Relaxed point defects in Ir4Ge6Te3Se3 (R-3)

Each is one defect in a periodic cell, named by the atoms that it adds and removes. Nearby atoms may have rearranged, and its site needn't be the most stable one. Unless it was free, the lattice is the bulk crystal's, which may come from another functional.

Te in place of one Ge atom (Ge47Ir32Se24Te25, charge +2), loosely relaxed in r2SCAN+rVV10:
128
Lattice="0 14.2914 5.1218 12.3767 -7.1457 5.1218 12.3767 7.1457 -5.1218" pbc="T T T"
Ir 15.5 5.297 -3.776
Ir 9.206 5.356 -3.78
Ir 12.414 10.78 -3.773
Ge 13.388 5.374 -2.61
Ge 10.335 7.146 -2.61
Ge 13.403 8.916 -2.607
Ge 9.048 4.216 -1.684
Ge 16.532 5.765 -1.654
Ge 11.486 11.454 -1.651
Ir 12.381 7.152 -1.3
Te 13.257 3.039 -1.054
Te 8.384 8.441 -1.065
Te 15.492 9.968 -1.06
Se 7.025 1.594 -0.037
Se 19.412 1.596 -0.038
Se 4.039 3.831 -0.039
Se 16.427 3.827 -0.029
Se 7.472 5.304 -0.045
Se 19.853 5.301 -0.041
Se 11.096 5.441 0.037
Se 14.515 6.9 0.024
Se 11.53 9.126 0.032
Se 13.226 12.323 -0.039
Se 10.237 14.546 -0.03
Se 13.664 16.021 -0.03
Te 3.057 0.756 1.048
Te 10.167 2.455 0.973
Te 15.456 0.757 1.055
Te 22.563 2.276 1.058
Te 5.313 7.688 1.051
Te 17.678 7.676 1.058
Te 9.259 11.483 1.054
Te 16.368 13.001 1.055
Te 11.497 18.4 1.061
Ir 15.51 -1.854 1.34
Ir 9.171 -1.807 1.32
Ir 6.171 3.58 1.287
Ir 18.569 3.574 1.292
Ir 3.02 8.936 1.345
Ir 9.321 8.878 1.34
Ir 15.399 8.933 1.343
Ir 21.692 8.875 1.34
Ir 12.376 14.294 1.295
Ir 6.222 14.357 1.338
Ir 18.597 14.356 1.342
Ir 12.43 3.642 1.36
Ge 7.009 -0.749 1.613
Ge 19.455 -0.729 1.642
Ge 8.202 15.668 1.639
Ge 2.003 4.952 1.665
Ge 14.41 4.963 1.651
Ge 9.489 6.521 1.661
Ge 21.863 6.506 1.661
Ge 13.27 9.985 1.654
Ge 15.659 17.219 1.654
Ge 13.417 -1.793 2.529
Te 10.284 0.102 2.511
Ge 13.473 1.803 2.54
Ge 19.575 8.939 2.527
Ge 7.205 8.957 2.504
Ge 4.141 10.722 2.517
Ge 16.52 10.724 2.512
Ge 7.197 12.477 2.491
Ge 19.578 12.485 2.508
Ge 5.127 1.807 2.585
Ge 17.55 1.804 2.598
Ge 20.613 3.571 2.6
Ge 8.181 3.661 2.601
Ge 17.553 5.339 2.609
Ge 5.161 5.359 2.601
Ge 11.363 12.524 2.6
Ge 14.421 14.294 2.603
Ge 11.363 16.065 2.605
Ge 16.578 -1.393 3.441
Ge 10.385 9.335 3.446
Ge 5.289 15.039 3.448
Ge 9.043 -2.963 3.458
Ge 11.503 4.344 3.475
Ge 2.895 7.799 3.467
Ge 15.28 7.8 3.466
Ge 22.736 9.348 3.475
Ge 17.67 15.033 3.46
Ir 6.148 -0.058 3.763
Ir 18.533 -0.06 3.767
Ir 3.053 5.43 3.772
Ir 9.358 5.382 3.777
Ir 15.44 5.431 3.772
Ir 21.733 5.366 3.769
Ir 6.185 10.724 3.825
Ir 12.343 10.659 3.774
Ir 18.563 10.721 3.821
Ir 9.24 16.133 3.775
Ir 15.542 16.083 3.774
Ir 12.424 0.015 3.855
Te 9.291 13.523 4.026
Te 13.252 -4.115 4.067
Te 8.247 1.401 4.137
Te 15.524 2.829 4.07
Te 7.06 6.626 4.059
Te 19.443 6.608 4.06
Te 2.187 12.014 4.065
Te 14.571 12.017 4.056
Te 21.681 13.526 4.058
Se 14.524 -0.242 5.144
Se 13.237 5.187 5.088
Se 10.24 7.414 5.092
Se 13.668 8.877 5.09
Se 17.274 8.994 5.146
Se 20.702 10.467 5.144
Se 5.307 12.688 5.137
Se 11.101 -1.737 5.176
Se 11.537 1.996 5.188
Se 4.893 8.995 5.151
Se 8.312 10.477 5.16
Se 17.713 12.691 5.151
Te 9.268 4.351 6.19
Te 16.371 5.856 6.179
Te 11.495 11.249 6.176
Ir 12.378 7.151 6.421
Ge 13.279 2.849 6.793
Ge 8.192 8.517 6.787
Ge 15.665 10.07 6.767
Ge 11.363 5.39 7.74
Ge 14.42 7.146 7.726
Ge 11.357 8.909 7.738
Ir 12.339 3.514 8.901
Ir 15.541 8.938 8.889
Ir 9.24 8.984 8.899

Se in place of one Ge atom (Ge47Ir32Se25Te24, charge +2), relaxed in r2SCAN+rVV10:
128
Lattice="0 14.2914 5.1218 12.3767 -7.1457 5.1218 12.3767 7.1457 -5.1218" pbc="T T T"
Ir 9.209 5.347 -3.772
Ir 15.509 5.298 -3.771
Ir 12.408 10.781 -3.774
Ge 13.393 5.372 -2.608
Ge 10.336 7.139 -2.603
Ge 13.401 8.915 -2.605
Ge 9.068 4.212 -1.661
Ge 16.552 5.771 -1.652
Ge 11.486 11.455 -1.649
Ir 12.383 7.146 -1.296
Te 13.259 3.036 -1.053
Te 8.384 8.437 -1.059
Te 15.495 9.966 -1.061
Se 7.029 1.593 -0.031
Se 19.416 1.597 -0.034
Se 4.042 3.832 -0.034
Se 16.43 3.828 -0.028
Se 7.474 5.302 -0.039
Se 19.86 5.296 -0.028
Se 11.09 5.427 0.039
Se 14.52 6.894 0.026
Se 11.529 9.12 0.037
Se 13.227 12.322 -0.039
Se 10.238 14.546 -0.029
Se 13.664 16.02 -0.03
Te 10.182 2.369 1.018
Te 3.061 0.76 1.055
Te 15.459 0.753 1.056
Te 22.561 2.27 1.067
Te 5.306 7.687 1.054
Te 17.685 7.675 1.057
Te 9.259 11.481 1.06
Te 16.374 13.001 1.054
Te 11.5 18.394 1.063
Ir 15.514 -1.856 1.34
Ir 6.178 3.577 1.291
Ir 18.568 3.572 1.297
Ir 3.01 8.933 1.342
Ir 9.319 8.875 1.348
Ir 15.403 8.929 1.344
Ir 21.692 8.863 1.322
Ir 12.378 14.293 1.296
Ir 6.227 14.355 1.345
Ir 18.602 14.36 1.345
Ir 9.224 -1.748 1.361
Ir 12.415 3.621 1.36
Ge 7.038 -0.726 1.613
Ge 19.457 -0.738 1.65
Ge 1.994 4.958 1.662
Ge 14.398 4.956 1.653
Ge 9.484 6.515 1.661
Ge 21.848 6.492 1.658
Ge 13.274 9.98 1.654
Ge 8.209 15.666 1.655
Ge 15.667 17.22 1.658
Ge 13.41 -1.792 2.516
Se 10.288 0.084 2.516
Ge 13.458 1.782 2.529
Ge 19.58 8.938 2.521
Ge 7.206 8.958 2.518
Ge 4.147 10.711 2.52
Ge 16.526 10.722 2.51
Ge 7.202 12.478 2.502
Ge 19.582 12.486 2.51
Ge 5.14 1.807 2.593
Ge 17.548 1.802 2.603
Ge 8.198 3.635 2.603
Ge 20.611 3.567 2.61
Ge 17.551 5.336 2.613
Ge 5.164 5.358 2.602
Ge 11.368 12.521 2.601
Ge 14.425 14.294 2.602
Ge 11.369 16.06 2.614
Ge 16.578 -1.397 3.439
Ge 10.394 9.331 3.447
Ge 9.095 -2.938 3.485
Ge 11.496 4.329 3.478
Ge 2.889 7.797 3.464
Ge 15.281 7.794 3.466
Ge 22.732 9.343 3.466
Ge 5.291 15.036 3.453
Ge 17.675 15.034 3.463
Ir 6.179 -0.053 3.768
Ir 18.53 -0.063 3.772
Ir 12.363 0.002 3.813
Ir 3.053 5.43 3.769
Ir 9.358 5.376 3.776
Ir 15.436 5.424 3.774
Ir 21.733 5.363 3.776
Ir 6.19 10.731 3.839
Ir 12.348 10.658 3.775
Ir 18.569 10.717 3.821
Ir 9.254 16.123 3.802
Ir 15.546 16.083 3.775
Te 9.305 13.519 4.04
Te 13.255 -4.111 4.067
Te 8.292 1.37 4.112
Te 15.51 2.82 4.065
Te 7.062 6.621 4.062
Te 19.444 6.609 4.064
Te 2.19 12.01 4.067
Te 14.578 12.014 4.054
Te 21.681 13.529 4.065
Se 14.474 -0.237 5.123
Se 13.232 5.182 5.088
Se 10.237 7.413 5.094
Se 13.67 8.874 5.092
Se 17.278 8.991 5.149
Se 20.707 10.461 5.149
Se 5.32 12.696 5.15
Se 11.085 -1.742 5.162
Se 11.526 1.99 5.165
Se 4.898 8.996 5.155
Se 8.325 10.521 5.195
Se 17.718 12.688 5.153
Te 9.264 4.341 6.185
Te 16.375 5.85 6.182
Te 11.504 11.256 6.178
Ir 12.377 7.149 6.422
Ge 13.27 2.848 6.786
Ge 8.191 8.536 6.797
Ge 15.668 10.067 6.77
Ge 11.359 5.389 7.74
Ge 14.42 7.144 7.729
Ge 11.36 8.911 7.739
Ir 12.335 3.511 8.898
Ir 15.543 8.936 8.893
Ir 9.247 8.992 8.904

Ge in place of one Se atom (Ge49Ir32Se23Te24, charge -2), relaxed in r2SCAN+rVV10:
128
Lattice="0 14.2914 5.1218 12.3767 -7.1457 5.1218 12.3767 7.1457 -5.1218" pbc="T T T"
Ir 15.506 5.295 -3.77
Ir 9.204 5.363 -3.778
Ir 12.413 10.791 -3.772
Ge 13.384 5.36 -2.61
Ge 10.336 7.141 -2.608
Ge 13.395 8.917 -2.608
Ge 9.053 4.183 -1.693
Ge 16.546 5.77 -1.653
Ge 11.487 11.5 -1.657
Ir 12.379 7.147 -1.299
Te 13.24 3.022 -1.066
Te 8.384 8.433 -1.062
Te 15.494 9.963 -1.059
Se 7.038 1.601 -0.04
Se 19.415 1.604 -0.038
Se 4.049 3.826 -0.025
Se 16.417 3.838 -0.024
Se 7.479 5.293 -0.034
Se 19.848 5.299 -0.035
Se 11.092 5.418 0.031
Se 14.516 6.9 0.029
Se 11.53 9.117 0.042
Se 13.225 12.325 -0.025
Ge 10.247 14.499 0.013
Se 13.64 16.009 -0.033
Te 11.49 18.399 1.038
Te 3.068 0.759 1.057
Te 15.448 0.757 1.059
Te 10.19 2.283 1.056
Te 22.563 2.278 1.061
Te 5.312 7.684 1.061
Te 17.702 7.692 1.062
Te 9.262 11.489 1.056
Te 16.384 12.992 1.066
Ir 6.189 3.574 1.302
Ir 12.42 3.639 1.349
Ir 18.559 3.569 1.295
Ir 9.321 8.867 1.346
Ir 21.714 8.894 1.339
Ir 12.38 14.28 1.311
Ir 18.609 14.356 1.348
Ir 15.509 -1.853 1.354
Ir 9.209 -1.784 1.353
Ir 3.021 8.932 1.354
Ir 15.403 8.934 1.35
Ir 6.22 14.349 1.354
Ge 8.378 15.512 1.542
Ge 14.401 4.951 1.649
Ge 13.272 9.994 1.65
Ge 7.076 -0.731 1.651
Ge 19.454 -0.739 1.657
Ge 2.007 4.96 1.669
Ge 9.487 6.499 1.652
Ge 21.918 6.552 1.733
Ge 15.654 17.217 1.655
Ge 13.393 -1.773 2.516
Ge 10.326 0.014 2.522
Ge 13.404 1.769 2.511
Ge 7.21 8.954 2.509
Ge 19.615 8.959 2.523
Ge 4.137 10.73 2.522
Ge 16.532 10.717 2.52
Ge 7.208 12.488 2.511
Ge 19.599 12.487 2.516
Ge 5.163 1.807 2.608
Ge 17.544 1.806 2.61
Ge 8.244 3.561 2.603
Ge 20.594 3.576 2.604
Ge 5.174 5.347 2.613
Ge 17.568 5.357 2.616
Ge 11.344 12.532 2.597
Ge 14.43 14.298 2.617
Ge 11.317 16.031 2.572
Ge 5.313 15.055 3.448
Ge 9.074 -2.92 3.472
Ge 16.552 -1.38 3.468
Ge 11.49 4.311 3.465
Ge 2.89 7.797 3.475
Ge 15.292 7.797 3.469
Ge 10.373 9.345 3.454
Ge 22.747 9.267 3.534
Ge 17.676 15.033 3.465
Ir 6.147 -0.063 3.77
Ir 18.527 -0.066 3.778
Ir 12.379 0.004 3.823
Ir 3.06 5.428 3.78
Ir 9.359 5.362 3.771
Ir 15.439 5.428 3.77
Ir 21.733 5.356 3.784
Ir 6.188 10.719 3.823
Ir 12.343 10.662 3.772
Ir 18.57 10.725 3.823
Ir 9.234 16.135 3.785
Ir 15.554 16.087 3.778
Te 13.254 -4.108 4.068
Te 8.38 1.291 4.068
Te 15.498 2.818 4.066
Te 7.072 6.613 4.064
Te 19.473 6.622 4.077
Te 2.195 12.015 4.067
Te 14.582 12.008 4.065
Te 9.304 13.532 4.064
Te 21.685 13.535 4.06
Se 13.23 5.183 5.077
Se 10.243 7.404 5.086
Se 13.673 8.879 5.089
Se 11.087 -1.713 5.167
Se 14.514 -0.249 5.157
Se 11.531 1.984 5.152
Se 4.896 8.991 5.153
Se 17.294 8.997 5.162
Se 8.327 10.47 5.153
Se 20.707 10.462 5.154
Se 5.338 12.689 5.163
Se 17.716 12.689 5.161
Te 9.268 4.339 6.185
Te 16.375 5.852 6.177
Te 11.499 11.262 6.176
Ir 12.38 7.152 6.418
Ge 13.265 2.838 6.779
Ge 8.201 8.533 6.781
Ge 15.67 10.07 6.774
Ge 11.351 5.381 7.721
Ge 14.432 7.138 7.721
Ge 11.362 8.921 7.729
Ir 12.342 3.531 8.873
Ir 15.547 8.936 8.892
Ir 9.25 9 8.895

Ge in place of one Te atom (Ge49Ir32Se24Te23, charge -2), relaxed in r2SCAN+rVV10:
128
Lattice="0 14.2914 5.1218 12.3767 -7.1457 5.1218 12.3767 7.1457 -5.1218" pbc="T T T"
Ir 15.512 5.293 -3.768
Ir 9.211 5.352 -3.764
Ir 12.411 10.781 -3.776
Ge 13.395 5.361 -2.599
Ge 10.333 7.137 -2.599
Ge 13.404 8.909 -2.613
Ge 16.571 5.766 -1.658
Ge 11.483 11.46 -1.663
Ge 9.129 4.211 -1.613
Ir 9.26 1.861 -1.3
Ir 12.379 7.146 -1.298
Te 13.241 3.026 -1.052
Te 8.378 8.439 -1.055
Te 15.5 9.961 -1.065
Se 7.078 1.607 -0.012
Se 19.416 1.604 -0.038
Se 4.048 3.825 -0.035
Se 16.431 3.824 -0.035
Se 7.474 5.302 -0.03
Se 19.859 5.303 -0.032
Se 11.07 5.4 0.034
Se 14.526 6.901 0.025
Se 11.526 9.113 0.04
Se 13.221 12.319 -0.041
Se 10.241 14.538 -0.032
Se 13.663 16.014 -0.033
Ge 10.21 2.309 1.007
Te 3.079 0.76 1.06
Te 15.432 0.766 1.065
Te 22.559 2.277 1.058
Te 5.31 7.683 1.061
Te 17.695 7.691 1.058
Te 9.251 11.481 1.064
Te 16.37 13.004 1.055
Te 11.498 18.392 1.063
Ir 15.507 -1.848 1.35
Ir 6.195 3.579 1.297
Ir 12.37 3.617 1.324
Ir 18.566 3.575 1.3
Ir 3.024 8.936 1.347
Ir 15.4 8.94 1.347
Ir 21.696 8.864 1.35
Ir 12.372 14.288 1.305
Ir 18.602 14.356 1.346
Ir 9.227 -1.786 1.352
Ir 9.318 8.866 1.353
Ir 6.223 14.361 1.354
Ge 2.016 4.953 1.645
Ge 21.84 6.495 1.643
Ge 7.112 -0.718 1.666
Ge 19.459 -0.749 1.669
Ge 14.347 4.948 1.663
Ge 9.465 6.492 1.657
Ge 13.267 9.984 1.654
Ge 8.194 15.683 1.697
Ge 15.662 17.218 1.661
Ge 10.346 0.168 2.368
Ge 8.405 3.503 2.426
Ge 13.384 -1.768 2.509
Ge 13.316 1.748 2.468
Ge 7.202 8.942 2.52
Ge 19.584 8.95 2.511
Ge 4.142 10.728 2.517
Ge 16.521 10.726 2.516
Ge 7.221 12.505 2.532
Ge 19.599 12.489 2.51
Ge 5.202 1.825 2.619
Ge 17.529 1.814 2.615
Ge 20.607 3.572 2.607
Ge 5.181 5.327 2.613
Ge 17.538 5.348 2.607
Ge 11.338 12.527 2.615
Ge 14.416 14.293 2.609
Ge 11.355 16.049 2.651
Ge 11.433 4.266 3.416
Ge 9.117 -2.903 3.466
Ge 16.542 -1.376 3.474
Ge 2.899 7.792 3.457
Ge 15.275 7.789 3.457
Ge 10.358 9.335 3.476
Ge 22.743 9.331 3.461
Ge 5.315 15.04 3.482
Ge 17.676 15.031 3.466
Ir 6.159 -0.056 3.78
Ir 18.522 -0.058 3.775
Ir 12.358 -0.011 3.81
Ir 3.054 5.425 3.769
Ir 9.341 5.358 3.763
Ir 15.427 5.428 3.77
Ir 21.73 5.361 3.77
Ir 6.188 10.722 3.824
Ir 12.337 10.655 3.772
Ir 18.564 10.726 3.819
Ir 15.545 16.077 3.774
Te 8.403 1.311 4.032
Te 13.253 -4.113 4.064
Te 15.472 2.812 4.051
Te 7.062 6.597 4.058
Te 19.439 6.612 4.071
Te 2.187 12.01 4.072
Te 14.565 12.012 4.065
Te 21.685 13.531 4.066
Te 9.324 13.559 4.087
Se 11.075 -1.725 5.134
Se 13.206 5.16 5.067
Se 10.23 7.399 5.099
Se 13.667 8.868 5.087
Se 8.333 10.469 5.145
Se 14.513 -0.25 5.152
Se 11.52 1.955 5.155
Se 4.896 8.995 5.154
Se 17.277 8.997 5.156
Se 20.702 10.466 5.151
Se 5.35 12.701 5.169
Se 17.716 12.695 5.162
Te 9.248 4.326 6.163
Te 16.372 5.85 6.179
Te 11.499 11.253 6.183
Ir 12.375 7.142 6.42
Ge 13.262 2.835 6.767
Ge 8.203 8.533 6.771
Ge 15.666 10.075 6.781
Ge 11.342 5.37 7.72
Ge 14.425 7.137 7.725
Ge 11.359 8.917 7.728
Ir 12.336 3.509 8.893
Ir 15.543 8.935 8.892
Ir 9.245 9.003 8.892
